Relaxed structures: P42/mnm RuO2(110) on P63/mmc C(0001)

4 cells of RuO2(110) on 15 of C(0001), with [1-1-2] along [7-5-20]; the film is strained by +1.0% and −1.3% in the plane and +0.6% along its normal. The learned potential PET-MAD placed the film on the substrate, for up to three pairs of terminations. DFT then relaxed up to 6 Å on each side of the interface, with the rest of the substrate held and the rest of the film rigid, and the same atoms of each slab alone.

The interface (120 C, 64 O and 32 Ru atoms), relaxed in r2SCAN+rVV10:
216
Lattice="-2.456 8.5078 0 -8.596 -2.1269 0 0 0 38.4" pbc="T T F"
C -8.615 -0.713 6.681
C -6.159 -0.713 6.681
C -3.703 -0.713 6.681
C -7.387 -0.005 6.681
C -4.931 -0.005 6.681
C -2.475 -0.005 6.681
C -0.019 -0.005 6.681
C -7.387 1.413 6.681
C -4.931 1.414 6.681
C -2.475 1.414 6.681
C -8.615 2.122 6.681
C -6.159 2.122 6.681
C -3.703 2.122 6.681
C -1.247 2.122 6.681
C -8.615 3.541 6.681
C -6.159 3.54 6.681
C -3.703 3.541 6.681
C -1.247 3.541 6.681
C -9.843 4.249 6.681
C -7.387 4.249 6.681
C -4.931 4.249 6.681
C -2.475 4.249 6.681
C -9.843 5.668 6.681
C -7.387 5.668 6.681
C -4.931 5.668 6.681
C -2.475 5.668 6.681
C -8.615 6.376 6.681
C -6.159 6.376 6.681
C -3.703 6.376 6.681
C -3.703 7.794 6.681
C -7.374 -1.42 10.184
C -7.374 -0.002 10.184
C -4.918 -0.002 10.184
C -2.462 -0.002 10.184
C -0.006 -0.002 10.184
C -8.602 0.707 10.184
C -6.146 0.707 10.184
C -3.69 0.707 10.184
C -1.234 0.707 10.184
C -8.602 2.125 10.184
C -6.146 2.125 10.184
C -3.69 2.125 10.184
C -1.234 2.125 10.184
C -9.83 2.834 10.184
C -7.374 2.834 10.184
C -4.918 2.834 10.184
C -2.462 2.834 10.184
C -9.83 4.252 10.184
C -7.374 4.252 10.184
C -4.918 4.252 10.184
C -2.462 4.252 10.184
C -8.602 4.961 10.184
C -6.146 4.961 10.184
C -3.69 4.961 10.184
C -8.602 6.379 10.184
C -6.146 6.379 10.184
C -3.69 6.379 10.184
C -7.374 7.088 10.184
C -4.918 7.088 10.184
C -2.462 7.088 10.184
C -8.654 -0.712 13.525
C -6.198 -0.716 13.522
C -3.745 -0.715 13.525
C -7.427 -0.003 13.524
C -4.974 -0.003 13.524
C -2.518 -0.006 13.53
C -0.062 -0.001 13.526
C -7.431 1.413 13.527
C -4.971 1.414 13.528
C -2.518 1.411 13.53
C -8.66 2.126 13.529
C -6.204 2.121 13.528
C -3.746 2.125 13.529
C -1.291 2.121 13.528
C -8.657 3.543 13.527
C -6.202 3.538 13.529
C -3.744 3.542 13.53
C -1.288 3.538 13.531
C -9.89 4.248 13.526
C -4.977 4.247 13.531
C -7.43 4.252 13.527
C -2.517 4.25 13.531
C -9.887 5.664 13.524
C -7.429 5.669 13.526
C -4.972 5.663 13.53
C -2.52 5.666 13.528
C -8.662 6.375 13.523
C -6.201 6.376 13.527
C -3.75 6.378 13.528
C -3.742 7.794 13.528
C -7.412 -1.458 16.761
C -7.408 -0.042 16.788
C -4.954 -0.033 16.787
C -2.502 -0.039 16.832
C -8.637 0.673 16.823
C -6.185 0.671 16.789
C -3.729 0.678 16.808
C -1.275 0.671 16.826
C -8.639 2.091 16.836
C -6.18 2.087 16.814
C -3.729 2.094 16.805
C -1.269 2.09 16.829
C -9.87 2.802 16.817
C -7.411 2.799 16.838
C -4.958 2.803 16.809
C -2.5 2.798 16.819
C -9.867 4.218 16.794
C -7.416 4.217 16.824
C -4.95 4.22 16.828
C -2.498 4.215 16.813
C -8.643 4.931 16.787
C -6.185 4.922 16.836
C -3.724 4.929 16.82
C -8.636 6.347 16.758
C -6.186 6.34 16.828
C -3.726 6.345 16.823
C -7.412 7.058 16.787
C -4.96 7.051 16.84
C -2.499 7.055 16.796
C -2.499 8.471 16.791
O -3.69 3.367 19.399
O -9.213 6.55 19.388
O -5.221 0.702 19.566
O -2.15 6.022 19.567
Ru -6.008 -0.664 20.589
O -7.694 0.35 20.636
O -2.747 1.053 20.634
Ru -4.434 2.064 20.593
O -6.154 3.019 20.636
O -1.217 3.703 20.634
O -8.271 4.244 20.636
Ru -2.936 4.658 20.594
Ru -9.956 5.259 20.591
O -4.623 5.67 20.636
O -6.743 6.892 20.636
O -3.082 8.339 20.636
Ru -0.923 1.767 20.795
Ru -7.983 2.297 20.777
Ru -6.447 4.956 20.795
Ru -4.912 7.615 20.777
O -5.218 0.701 21.895
O -3.685 3.361 21.923
O -2.148 6.019 21.896
O -9.21 6.552 21.925
O -0.92 1.765 22.643
O -7.983 2.297 22.634
O -6.449 4.957 22.643
O -4.914 7.615 22.634
O -7.064 -0.005 23.84
Ru -5.22 0.7 23.819
O -3.376 1.403 23.849
O -5.533 2.649 23.848
Ru -3.686 3.358 23.845
O -8.903 4.593 23.846
O -3.995 5.312 23.849
Ru -2.151 6.016 23.819
Ru -9.211 6.548 23.846
O -7.365 7.259 23.843
O -2.462 7.965 23.843
Ru -1.689 0.434 23.871
Ru -8.748 0.968 23.871
Ru -7.216 3.624 23.871
O -1.839 4.067 23.852
Ru -5.679 6.286 23.871
O -0.92 1.764 25.092
O -7.981 2.296 25.092
O -6.446 4.955 25.092
O -4.911 7.614 25.092
O -5.222 0.705 25.784
O -3.687 3.364 25.784
O -2.152 6.022 25.784
O -9.213 6.554 25.784
Ru -5.991 -0.625 27.013
O -7.678 0.353 27.029
O -2.765 1.059 27.028
Ru -0.924 1.769 27.047
Ru -4.456 2.034 27.013
Ru -7.985 2.3 27.047
O -6.143 3.011 27.029
O -1.23 3.718 27.028
O -8.291 4.25 27.028
Ru -2.921 4.692 27.013
Ru -6.45 4.959 27.047
Ru -9.982 5.224 27.013
O -4.608 5.67 27.029
O -6.756 6.909 27.028
Ru -4.915 7.618 27.047
O -3.073 8.329 27.029
O -5.222 0.703 28.24
O -3.687 3.362 28.24
O -2.152 6.02 28.24
O -9.213 6.552 28.24
O -0.924 1.767 28.99
O -7.984 2.299 28.99
O -6.45 4.957 28.99
O -4.915 7.616 28.99
Ru -5.224 0.702 30.108
Ru -3.689 3.361 30.108
Ru -2.154 6.02 30.108
Ru -9.215 6.551 30.108
O -7.051 -0.017 30.259
Ru -1.695 0.438 30.288
Ru -8.756 0.97 30.288
O -3.399 1.423 30.256
O -5.516 2.642 30.259
Ru -7.221 3.629 30.288
O -1.864 4.082 30.256
O -8.925 4.613 30.256
O -3.981 5.301 30.259
Ru -5.686 6.287 30.288
O -7.39 7.272 30.256
O -2.446 7.959 30.259
O -0.932 1.769 31.394
O -7.993 2.301 31.394
O -6.458 4.959 31.394
O -4.923 7.618 31.394

The strained slab of P42/mnm RuO2(110) alone (64 O and 32 Ru atoms), relaxed in r2SCAN+rVV10:
96
Lattice="-2.456 8.5078 0 -8.596 -2.1269 0 0 0 25.6" pbc="T T F"
O -5.214 0.687 6.846
O -3.679 3.346 6.846
O -2.144 6.004 6.846
O -9.205 6.536 6.846
Ru -5.977 -0.645 7.939
Ru -4.442 2.014 7.94
Ru -2.907 4.672 7.939
Ru -9.968 5.204 7.939
O -7.683 0.34 8.003
O -2.737 1.029 8
O -6.148 2.998 8.004
O -1.202 3.688 8
O -8.263 4.219 8
O -4.613 5.657 8.003
O -6.728 6.878 8
O -3.078 8.316 8.003
Ru -0.912 1.748 8.159
Ru -7.973 2.279 8.159
Ru -6.438 4.938 8.159
Ru -4.902 7.597 8.159
O -5.21 0.685 9.266
O -3.675 3.344 9.266
O -2.14 6.003 9.266
O -9.201 6.534 9.266
O -0.914 1.749 10.008
O -7.975 2.281 10.008
O -6.44 4.94 10.008
O -4.905 7.599 10.008
O -7.055 -0.022 11.205
Ru -1.681 0.42 11.237
Ru -5.211 0.686 11.187
Ru -8.742 0.951 11.237
O -3.367 1.394 11.208
O -5.52 2.637 11.205
Ru -3.676 3.345 11.187
Ru -7.207 3.61 11.237
O -1.832 4.052 11.208
O -8.893 4.584 11.208
O -3.985 5.295 11.205
Ru -2.141 6.003 11.187
Ru -5.672 6.269 11.237
Ru -9.202 6.535 11.187
O -7.358 7.243 11.208
O -2.45 7.954 11.205
O -0.912 1.749 12.455
O -7.973 2.28 12.455
O -6.439 4.939 12.455
O -4.904 7.598 12.455
O -5.214 0.689 13.146
O -3.679 3.348 13.146
O -2.144 6.006 13.146
O -9.205 6.538 13.146
Ru -5.983 -0.641 14.375
O -7.67 0.337 14.392
O -2.757 1.043 14.391
Ru -0.916 1.753 14.41
Ru -4.448 2.018 14.375
Ru -7.977 2.284 14.41
O -6.135 2.995 14.392
O -1.222 3.702 14.391
O -8.283 4.234 14.391
Ru -2.913 4.676 14.375
Ru -6.442 4.943 14.41
Ru -9.974 5.208 14.375
O -4.6 5.654 14.392
O -6.748 6.893 14.391
Ru -4.907 7.602 14.41
O -3.065 8.313 14.392
O -5.214 0.687 15.602
O -3.679 3.346 15.602
O -2.144 6.004 15.602
O -9.205 6.536 15.602
O -0.916 1.751 16.353
O -7.977 2.283 16.353
O -6.442 4.941 16.353
O -4.907 7.6 16.353
Ru -5.216 0.686 17.47
Ru -3.681 3.345 17.47
Ru -2.146 6.004 17.47
Ru -9.207 6.535 17.47
O -7.043 -0.033 17.622
O -3.391 1.407 17.618
O -5.508 2.626 17.622
O -1.856 4.066 17.618
O -8.917 4.597 17.618
O -3.973 5.285 17.622
O -7.382 7.256 17.618
O -2.438 7.943 17.622
Ru -1.687 0.422 17.651
Ru -8.748 0.954 17.651
Ru -7.213 3.613 17.651
Ru -5.678 6.271 17.651
O -0.924 1.753 18.757
O -7.985 2.285 18.757
O -6.45 4.943 18.757
O -4.915 7.602 18.757
